Relaxed structures: P-31m Ta2N(10-10) on I4/mcm Pt3Ge(101)

2 cells of Ta2N(10-10) on 2 of Pt3Ge(101), with [1-210] along [010]; the film is strained by +4.5% and −1.5% in the plane and −0.8% along its normal. The learned potential PET-MAD placed the film on the substrate, for up to three pairs of terminations. DFT then relaxed up to 6 Å on each side of the interface, with the rest of the substrate held and the rest of the film rigid, and the same atoms of each slab alone.

The interface (12 Ge, 18 N, 36 Pt and 36 Ta atoms), relaxed in r2SCAN+rVV10:
102
Lattice="5.5188 0 0 0 9.7022 0 0 0 40.32" pbc="T T F"
Ge 0.12 3.516 7.21
Ge 2.879 8.367 7.21
Pt 1.71 0.767 7.34
Pt 4.47 5.619 7.34
Pt 2.571 3.594 7.517
Pt 5.331 8.445 7.517
Pt 4.367 1.437 7.586
Pt 1.607 6.288 7.586
Pt 0.922 2.44 9.435
Pt 3.681 7.291 9.435
Ge 5.339 0.242 9.552
Ge 2.58 5.093 9.552
Pt 2.816 0.325 9.806
Pt 0.057 5.176 9.806
Pt 3.8 2.965 9.986
Pt 1.041 7.816 9.986
Pt 1.722 4.014 11.699
Pt 4.481 8.865 11.699
Pt 0 1.783 11.965
Ge 2.759 1.783 11.965
Ge 0 6.634 11.965
Pt 2.759 6.634 11.965
Pt 4.46 4.391 12.229
Pt 1.701 9.242 12.229
Pt 3.818 0.744 13.97
Pt 1.058 5.595 13.97
Pt 2.831 3.365 14.243
Pt 0.056 8.204 14.183
Ge 2.732 8.228 14.223
Ge 5.43 3.378 14.277
Pt 1.002 1.181 14.467
Pt 3.796 6.023 14.5
Pt 1.732 7.03 16.241
Pt 4.448 2.192 16.427
Pt 2.688 9.686 16.402
Pt 5.403 4.877 16.456
Ge 0.244 0.155 16.686
Pt 1.723 2.711 16.685
Ge 2.926 4.908 16.698
Pt 4.6 7.721 16.709
Ge 0.355 6.653 18.574
Ge 3.102 2.25 18.658
Pt 2.89 6.981 18.805
Pt 0.175 2.019 18.946
Pt 1.064 9.068 18.93
Pt 1.565 4.42 18.955
Pt 3.807 9.525 18.998
Pt 4.347 4.669 19.113
Ta 2.154 0.841 20.985
N 0.372 1.949 21.11
Ta 4.065 2.98 21.137
Ta 2.242 5.774 21.122
Ta 4.161 7.852 21.051
N 0.409 6.789 21.213
N 3.162 9.214 22.402
Ta 4.986 0.669 22.514
Ta 1.288 3.198 22.504
N 3.129 4.367 22.465
Ta 5.011 5.518 22.527
Ta 1.303 8.071 22.55
Ta 2.261 0.723 24.007
N 0.389 1.933 24.024
Ta 4.056 3.175 24.047
N 0.392 6.794 24.046
Ta 4.051 8.015 24.033
Ta 2.234 5.557 24.059
Ta 5.005 0.72 25.556
N 3.152 1.935 25.559
Ta 1.292 3.151 25.561
Ta 4.999 5.581 25.572
N 3.15 6.794 25.567
Ta 1.3 8.007 25.577
Ta 2.22 0.709 27.071
Ta 4.077 3.177 27.065
N 0.393 4.368 27.066
Ta 2.22 5.56 27.071
Ta 4.077 8.028 27.065
N 0.393 9.219 27.066
Ta 4.995 0.726 28.576
N 3.15 1.941 28.568
Ta 1.304 3.155 28.579
Ta 4.995 5.577 28.576
N 3.15 6.792 28.568
Ta 1.304 8.006 28.579
Ta 2.242 0.716 30.08
N 0.39 1.941 30.109
Ta 4.056 3.166 30.08
Ta 2.242 5.567 30.08
N 0.39 6.792 30.109
Ta 4.056 8.017 30.08
Ta 4.963 0.688 31.614
Ta 1.341 3.191 31.62
Ta 4.963 5.539 31.614
Ta 1.341 8.042 31.62
N 3.153 4.367 31.681
N 3.153 9.218 31.681
Ta 2.168 0.943 32.958
Ta 4.135 2.938 32.964
Ta 2.168 5.794 32.958
Ta 4.135 7.789 32.964
N 0.389 1.938 33.103
N 0.389 6.789 33.103

The strained slab of P-31m Ta2N(10-10) alone (18 N and 36 Ta atoms), relaxed in r2SCAN+rVV10:
54
Lattice="5.5188 0 0 0 9.7022 0 0 0 25.6" pbc="T T F"
N 0.408 1.975 6.822
N 0.408 6.826 6.822
Ta 2.162 0.939 6.922
Ta 4.173 3.011 6.922
Ta 2.162 5.79 6.922
Ta 4.173 7.862 6.922
Ta 4.997 0.715 8.232
Ta 1.338 3.233 8.232
N 3.167 4.401 8.185
Ta 4.997 5.566 8.232
Ta 1.338 8.085 8.232
N 3.167 9.252 8.185
Ta 2.269 0.753 9.761
N 0.409 1.974 9.771
Ta 4.066 3.195 9.76
Ta 2.269 5.604 9.761
N 0.409 6.825 9.771
Ta 4.066 8.046 9.76
Ta 5.021 0.756 11.287
N 3.166 1.974 11.306
Ta 1.313 3.193 11.288
Ta 5.021 5.607 11.287
N 3.166 6.825 11.306
Ta 1.313 8.044 11.288
Ta 2.237 0.742 12.803
Ta 4.094 3.21 12.798
N 0.409 4.401 12.799
Ta 2.237 5.593 12.803
Ta 4.094 8.061 12.798
N 0.409 9.252 12.799
Ta 5.012 0.759 14.309
N 3.167 1.974 14.3
Ta 1.321 3.188 14.312
Ta 5.012 5.61 14.309
N 3.167 6.825 14.3
Ta 1.321 8.039 14.312
Ta 2.259 0.749 15.813
N 0.407 1.974 15.842
Ta 4.072 3.199 15.813
Ta 2.259 5.6 15.813
N 0.407 6.825 15.842
Ta 4.072 8.05 15.813
Ta 4.979 0.721 17.347
Ta 4.979 5.572 17.347
Ta 1.358 3.224 17.353
N 3.17 4.4 17.414
Ta 1.358 8.075 17.353
N 3.17 9.251 17.414
Ta 2.185 0.976 18.691
Ta 4.152 2.971 18.697
Ta 2.185 5.827 18.691
Ta 4.152 7.822 18.697
N 0.406 1.971 18.836
N 0.406 6.822 18.836
